Relaxed structures: Al0.125Ga0.875Sb/AlSb on InAs(110)

Each layer is strained to the substrate's lattice, and an alloy is one quasirandom cell.

A superlattice of the two layers (Al36Ga28Sb64), relaxed in r2SCAN:
128
Lattice="8.6069 0 0 0 12.172 0 0 0 34.9344" pbc="T T T"
Ga 4.303 0.005 1.086
Al 8.606 0.01 1.082
Sb 2.152 4.566 1.079
Sb 6.455 4.566 1.082
Ga 0 6.092 1.085
Ga 4.304 6.091 1.083
Sb 2.157 10.646 1.084
Sb 6.448 10.646 1.084
Ga 2.154 3.057 3.248
Sb 4.305 7.607 3.249
Sb 8.605 7.611 3.248
Sb 0 1.532 3.257
Sb 4.303 1.524 3.25
Ga 6.453 3.055 3.253
Ga 2.155 9.133 3.253
Ga 6.452 9.133 3.252
Ga 4.306 0.003 5.417
Ga 8.604 0.004 5.414
Sb 2.154 4.574 5.409
Sb 6.452 4.567 5.42
Ga 4.305 6.095 5.415
Ga 8.605 6.096 5.415
Sb 2.152 10.649 5.42
Sb 6.455 10.646 5.417
Sb 4.309 1.51 7.591
Sb 8.598 1.519 7.58
Al 2.152 3.052 7.586
Ga 6.45 3.05 7.586
Sb 0 7.604 7.591
Sb 4.303 7.599 7.589
Ga 2.155 9.13 7.587
Ga 6.452 9.129 7.587
Ga 4.306 0 9.766
Al 8.604 0.005 9.763
Sb 2.151 4.568 9.769
Sb 6.455 4.561 9.761
Ga 4.305 6.093 9.767
Ga 8.605 6.094 9.767
Sb 2.158 10.641 9.76
Sb 6.448 10.637 9.763
Sb 0 1.528 11.943
Sb 4.303 1.521 11.933
Ga 2.154 3.056 11.937
Ga 6.453 3.053 11.936
Sb 4.306 7.606 11.935
Sb 8.604 7.61 11.933
Ga 2.155 9.133 11.934
Ga 6.452 9.133 11.934
Ga 4.306 0.004 14.1
Ga 8.604 0.006 14.104
Sb 2.153 4.575 14.097
Sb 6.454 4.568 14.104
Ga 4.305 6.097 14.101
Ga 8.605 6.097 14.1
Sb 6.455 10.649 14.099
Sb 2.152 10.653 14.101
Sb 4.309 1.516 16.269
Sb 8.599 1.518 16.271
Ga 6.453 3.05 16.267
Al 2.151 3.052 16.271
Sb 0 7.61 16.269
Sb 4.304 7.609 16.27
Ga 2.153 9.136 16.265
Ga 6.454 9.135 16.266
Sb 2.152 10.635 18.45
Al 4.306 0.002 18.454
Al 8.605 0.003 18.455
Sb 6.455 4.55 18.452
Sb 2.152 4.555 18.463
Al 4.305 6.095 18.458
Al 8.606 6.095 18.457
Sb 6.455 10.632 18.453
Al 2.152 9.136 20.649
Sb 0 1.506 20.652
Sb 4.304 1.506 20.652
Al 2.152 3.049 20.656
Al 6.455 3.049 20.65
Sb 0 7.594 20.655
Sb 4.304 7.595 20.655
Al 6.455 9.135 20.651
Al 0 0.007 22.849
Al 4.304 0.008 22.85
Sb 6.455 4.552 22.847
Sb 2.152 10.638 22.847
Sb 6.455 10.638 22.848
Sb 2.152 4.552 22.851
Al 0 6.094 22.85
Al 4.304 6.093 22.85
Sb 0 1.51 25.045
Sb 4.304 1.51 25.046
Al 2.152 3.051 25.046
Al 6.455 3.051 25.045
Sb 0 7.596 25.046
Sb 4.304 7.596 25.045
Al 2.152 9.138 25.045
Al 6.455 9.138 25.045
Al 0 0.008 27.24
Al 4.304 0.008 27.242
Sb 2.152 4.553 27.241
Sb 6.455 4.553 27.241
Al 0 6.095 27.242
Al 4.304 6.095 27.242
Sb 2.152 10.639 27.241
Sb 6.455 10.639 27.241
Sb 0 1.509 29.436
Sb 4.304 1.508 29.439
Al 2.152 3.05 29.436
Al 6.456 3.05 29.436
Sb 0 7.595 29.439
Sb 4.304 7.595 29.439
Al 2.152 9.137 29.437
Al 6.455 9.137 29.437
Al 0 0.006 31.631
Al 4.304 0.006 31.637
Sb 2.152 4.551 31.631
Sb 6.455 4.551 31.631
Al 0 6.092 31.636
Al 4.304 6.092 31.634
Sb 2.152 10.635 31.635
Sb 6.455 10.635 31.635
Sb 0 1.512 33.824
Sb 4.303 1.506 33.835
Al 2.153 3.051 33.827
Al 6.454 3.051 33.829
Sb 0 7.592 33.835
Sb 4.303 7.588 33.832
Al 2.154 9.132 33.833
Al 6.453 9.131 33.832
